Relaxed surfaces of BiIn2Te3 (Immm)

Miller indices refer to the conventional cell with roughly a = 4.5 Å, b = 6.4 Å, c = 13.7 Å. A slab's termination, or an adsorbate's site, needn't be the most stable one. Unless it was free, the lattice is the bulk crystal's, which may come from another functional.

A (001) slab (2 Bi, 4 In and 6 Te atoms), relaxed in RPBE:
12
Lattice="4.5706 0 0 0 6.4522 0 0 0 26.075" pbc="T T F"
Te 0 3.226 7.21
In 0 0 7.42
Bi 2.285 3.226 9.33
Te 2.285 0 9.601
Te 0 3.226 11.757
In 0 0 12.006
In 2.285 3.226 14.069
Te 2.285 0 14.318
Te 0 3.226 16.474
Bi 0 0 16.745
In 2.285 3.226 18.655
Te 2.285 0 18.865

A (001) slab (4 Bi, 8 In and 12 Te atoms), relaxed in RPBE with the first 16 atoms held:
24
Lattice="4.5706 6.4522 0 -4.5706 6.4522 0 0 0 26.075" pbc="T T F"
Te 0 3.226 5.96
Te 0 9.678 5.96
In 0 0 6.17
In 0 6.452 6.17
Bi -2.285 3.226 8.08
Bi 2.285 3.226 8.08
Te -2.285 6.452 8.351
Te 2.285 6.452 8.351
Te 0 3.226 10.507
Te 0 9.678 10.507
In 0 0 10.756
In 0 6.452 10.756
In -2.285 3.226 12.819
In 2.285 3.226 12.819
Te -2.285 6.452 13.068
Te 2.285 6.452 13.068
Te -0.252 3.227 15.444
Bi -4.57 6.452 15.422
Bi -0.003 6.451 15.422
Te 0.251 9.679 15.438
In -2.283 9.676 16.833
Te 2.283 6.069 17.623
Te -2.285 6.834 17.625
In 2.285 9.653 17.962

A (001) slab with CO added as an adsorbate (4 Bi, 1 C, 8 In, 1 O and 12 Te atoms), relaxed in RPBE with the first 16 atoms held:
26
Lattice="4.5706 6.4522 0 -4.5706 6.4522 0 0 0 26.075" pbc="T T F"
Te 0 3.226 5.96
Te 0 9.678 5.96
In 0 0 6.17
In 0 6.452 6.17
Bi -2.285 3.226 8.08
Bi 2.285 3.226 8.08
Te -2.285 6.452 8.351
Te 2.285 6.452 8.351
Te 0 3.226 10.507
Te 0 9.678 10.507
In 0 0 10.756
In 0 6.452 10.756
In -2.285 3.226 12.819
In 2.285 3.226 12.819
Te -2.285 6.452 13.068
Te 2.285 6.452 13.068
Te 0.246 3.226 15.441
Bi -0.003 6.452 15.421
Bi 4.568 6.452 15.421
Te -0.249 9.678 15.443
In 2.284 9.678 16.835
Te -2.286 6.067 17.624
Te 2.285 6.837 17.626
In 2.282 3.232 17.966
O -2.295 7.71 22.112
C -2.145 6.612 22.378

A (001) slab with CO added as an adsorbate (4 Bi, 1 C, 8 In, 1 O and 12 Te atoms), relaxed in RPBE with the first 16 atoms held:
26
Lattice="4.5706 6.4522 0 -4.5706 6.4522 0 0 0 26.075" pbc="T T F"
Te 0 3.226 5.96
Te 0 9.678 5.96
In 0 0 6.17
In 0 6.452 6.17
Bi -2.285 3.226 8.08
Bi 2.285 3.226 8.08
Te -2.285 6.452 8.351
Te 2.285 6.452 8.351
Te 0 3.226 10.507
Te 0 9.678 10.507
In 0 0 10.756
In 0 6.452 10.756
In -2.285 3.226 12.819
In 2.285 3.226 12.819
Te -2.285 6.452 13.068
Te 2.285 6.452 13.068
Te 0.236 3.226 15.431
Bi -0.008 6.451 15.421
Bi 4.562 6.453 15.421
Te -0.251 9.678 15.442
In 2.28 9.678 16.843
Te -2.284 6.073 17.625
Te 2.286 6.832 17.625
In 2.274 3.226 17.951
C 0.424 9.678 21.341
O 0.462 9.678 22.48

A (001) slab with CO2H added as an adsorbate (4 Bi, 1 C, 1 H, 8 In, 2 O and 12 Te atoms), relaxed in RPBE with the first 16 atoms held:
28
Lattice="4.5706 6.4522 0 -4.5706 6.4522 0 0 0 26.075" pbc="T T F"
Te 0 3.226 5.96
Te 0 9.678 5.96
In 0 0 6.17
In 0 6.452 6.17
Bi -2.285 3.226 8.08
Bi 2.285 3.226 8.08
Te -2.285 6.452 8.351
Te 2.285 6.452 8.351
Te 0 3.226 10.507
Te 0 9.678 10.507
In 0 0 10.756
In 0 6.452 10.756
In -2.285 3.226 12.819
In 2.285 3.226 12.819
Te -2.285 6.452 13.068
Te 2.285 6.452 13.068
Te -0.056 3.226 15.506
Bi -4.566 6.447 15.492
Bi 0.005 6.458 15.492
Te 0.007 9.678 15.563
In 2.245 3.226 17.281
Te 2.295 6.344 17.548
Te -2.275 6.561 17.548
In -2.175 3.226 18.069
C 1.685 3.226 19.493
O 0.541 3.226 19.917
O -1.799 9.678 20.327
H -2.14 9.678 21.25
